Relaxed structures: Pmc21 ScAlN2(010) [wurtzite (10-10)] on R-3m SrZrN2(10-14)

3 cells of ScAlN2(010) on 2 of SrZrN2(10-14), with [100] along [1-210]; the film is strained by +1.5% and −4.4% in the plane and +1.7% along its normal. The learned potential PET-MAD placed the film on the substrate, for up to three pairs of terminations. DFT then relaxed up to 6 Å on each side of the interface, with the rest of the substrate held and the rest of the film rigid, and the same atoms of each slab alone.

The strained slab of Pmc21 ScAlN2(010) [wurtzite (10-10)] alone (24 Al, 48 N and 24 Sc atoms), relaxed in r2SCAN+rVV10:
96
Lattice="3.3697 0 0 0 14.1523 0 0 0 35.84" pbc="T T F"
Sc 1.558 3.968 7.028
Sc 1.558 8.685 7.028
Sc 1.558 13.403 7.028
N 1.558 1.343 7.06
N 1.558 6.061 7.06
N 1.558 10.778 7.06
Al 3.243 1.664 7.923
Al 3.243 6.382 7.923
Al 3.243 11.099 7.923
N 3.243 3.596 8.067
N 3.243 8.314 8.067
N 3.243 13.031 8.067
N 3.243 1.24 9.762
N 3.243 5.957 9.762
N 3.243 10.675 9.762
Al 3.243 4.068 9.885
Al 3.243 8.786 9.885
Al 3.243 13.503 9.885
N 1.558 3.765 10.808
N 1.558 8.482 10.808
N 1.558 13.2 10.808
Sc 1.558 1.587 10.854
Sc 1.558 6.305 10.854
Sc 1.558 11.022 10.854
N 1.559 1.415 13.009
Sc 1.557 3.94 12.958
N 1.559 6.133 13.009
Sc 1.557 8.658 12.958
N 1.559 10.85 13.009
Sc 1.557 13.375 12.958
Al 3.243 1.703 13.954
Al 3.243 6.421 13.954
Al 3.243 11.138 13.954
N 3.243 3.601 14.066
N 3.243 8.318 14.066
N 3.243 13.036 14.066
N 3.242 1.243 15.757
N 3.242 5.96 15.757
N 3.242 10.678 15.757
Al 3.244 4.061 15.871
Al 3.244 8.779 15.871
Al 3.244 13.496 15.871
N 1.559 3.778 16.816
N 1.559 8.495 16.816
N 1.559 13.213 16.816
Sc 1.557 1.58 16.867
Sc 1.557 6.298 16.867
Sc 1.557 11.015 16.867
N 1.559 1.415 19.025
Sc 1.557 3.94 18.973
N 1.559 6.133 19.025
Sc 1.557 8.658 18.973
N 1.559 10.85 19.025
Sc 1.557 13.375 18.973
Al 3.243 1.703 19.97
Al 3.243 6.421 19.97
Al 3.243 11.138 19.97
N 3.243 3.601 20.082
N 3.243 8.318 20.082
N 3.243 13.036 20.082
N 3.242 1.243 21.772
N 3.242 5.96 21.772
N 3.242 10.678 21.772
Al 3.244 4.061 21.886
Al 3.244 8.779 21.886
Al 3.244 13.496 21.886
N 1.559 3.778 22.832
N 1.559 8.495 22.832
N 1.559 13.213 22.832
Sc 1.557 1.58 22.883
Sc 1.557 6.298 22.883
Sc 1.557 11.015 22.883
N 1.558 1.416 25.029
Sc 1.557 3.94 24.981
N 1.558 6.134 25.029
Sc 1.557 8.657 24.981
N 1.558 10.851 25.029
Sc 1.557 13.374 24.981
Al 3.242 1.71 25.954
Al 3.242 6.427 25.954
Al 3.242 11.145 25.954
N 3.242 3.604 26.07
N 3.242 8.321 26.07
N 3.242 13.039 26.07
N 3.242 1.239 27.767
N 3.242 5.956 27.767
N 3.242 10.674 27.767
Al 3.241 4.016 27.913
Al 3.241 8.733 27.913
Al 3.241 13.451 27.913
Sc 1.556 1.59 28.809
N 1.556 3.715 28.79
Sc 1.556 6.307 28.809
N 1.556 8.433 28.79
Sc 1.556 11.025 28.809
N 1.556 13.15 28.79
